Relaxed crystal structures

Ba5PdZn2 (Fmmm), relaxed in r2SCAN:
{"group": "Fmmm", "cell": {"a": 12.591, "b": 12.23, "c": 16.354}, "sites": [["Ba", "8e", 0.25, 0.25, 0], ["Ba", "16m", 0, 0.1685, 0.1364], ["Ba", "16n", 0.318, 0, 0.1405], ["Pd", "8g", 0.1134, 0, 0], ["Zn", "8h", 0, 0.3943, 0], ["Zn", "8f", 0.25, 0.25, 0.25]]}

SrPdZn (Pnma), relaxed in r2SCAN:
{"group": "Pnma", "cell": {"a": 7.51, "b": 4.556, "c": 7.79}, "sites": [["Sr", "4c", 0.0087, 0.25, 0.696], ["Pd", "4c", 0.3084, 0.25, 0.4076], ["Zn", "4c", 0.1722, 0.25, 0.0828]]}

Ba5PdZn4 (P-1), relaxed in r2SCAN:
{"group": "P-1", "cell": {"a": 11.048, "b": 10.65, "c": 7.941, "alpha": 112.37, "beta": 122.81, "gamma": 92.4}, "sites": [["Pd", "2i", 0.1038, 0.1472, 0.1189], ["Zn", "2i", 0.287, 0.5391, 0.1004], ["Zn", "2i", 0.4875, 0.9251, 0.0877], ["Zn", "2i", 0.6902, 0.3209, 0.0863], ["Zn", "2i", 0.884, 0.7226, 0.0948], ["Ba", "2i", 0.3367, 0.3191, 0.7199], ["Ba", "2i", 0.5405, 0.7182, 0.6989], ["Ba", "2i", 0.751, 0.1003, 0.7078], ["Ba", "2i", 0.9236, 0.518, 0.7], ["Ba", "2i", 0.1224, 0.9183, 0.7279]]}

Sr5PdZn4 (P-1), relaxed in r2SCAN:
{"group": "P-1", "cell": {"a": 10.297, "b": 10.247, "c": 7.709, "alpha": 113.16, "beta": 122.05, "gamma": 90.36}, "sites": [["Pd", "2i", 0.1024, 0.1454, 0.1227], ["Zn", "2i", 0.2927, 0.5389, 0.11], ["Zn", "2i", 0.4948, 0.9294, 0.1042], ["Zn", "2i", 0.6908, 0.329, 0.1031], ["Zn", "2i", 0.8919, 0.7298, 0.1076], ["Sr", "2i", 0.3328, 0.3156, 0.7109], ["Sr", "2i", 0.5417, 0.7184, 0.7088], ["Sr", "2i", 0.748, 0.1043, 0.7181], ["Sr", "2i", 0.9308, 0.5196, 0.7103], ["Sr", "2i", 0.1275, 0.9171, 0.7262]]}

Sr7PdZn (C2/m), relaxed in r2SCAN:
{"group": "C2/m", "cell": {"a": 18.874, "b": 8.821, "c": 10.295, "beta": 111.25}, "sites": [["Pd", "4i", 0.0795, 0, 0.084], ["Zn", "4i", 0.0676, 0.5, 0.0903], ["Sr", "8j", 0.9594, 0.2352, 0.1569], ["Sr", "8j", 0.1862, 0.2431, 0.2689], ["Sr", "4i", 0.1143, 0, 0.5385], ["Sr", "4i", 0.1112, 0.5, 0.5292], ["Sr", "4i", 0.2476, 0, 0.002]]}

Ba7PdZn (C2/m), relaxed in r2SCAN:
{"group": "C2/m", "cell": {"a": 19.181, "b": 9.549, "c": 10.716, "beta": 110.95}, "sites": [["Pd", "4i", 0.0766, 0, 0.0816], ["Zn", "4i", 0.067, 0.5, 0.0835], ["Ba", "8j", 0.9582, 0.2293, 0.1595], ["Ba", "8j", 0.1877, 0.2369, 0.2583], ["Ba", "4i", 0.1199, 0, 0.5278], ["Ba", "4i", 0.1115, 0.5, 0.5034], ["Ba", "4i", 0.2568, 0, 0.0054]]}
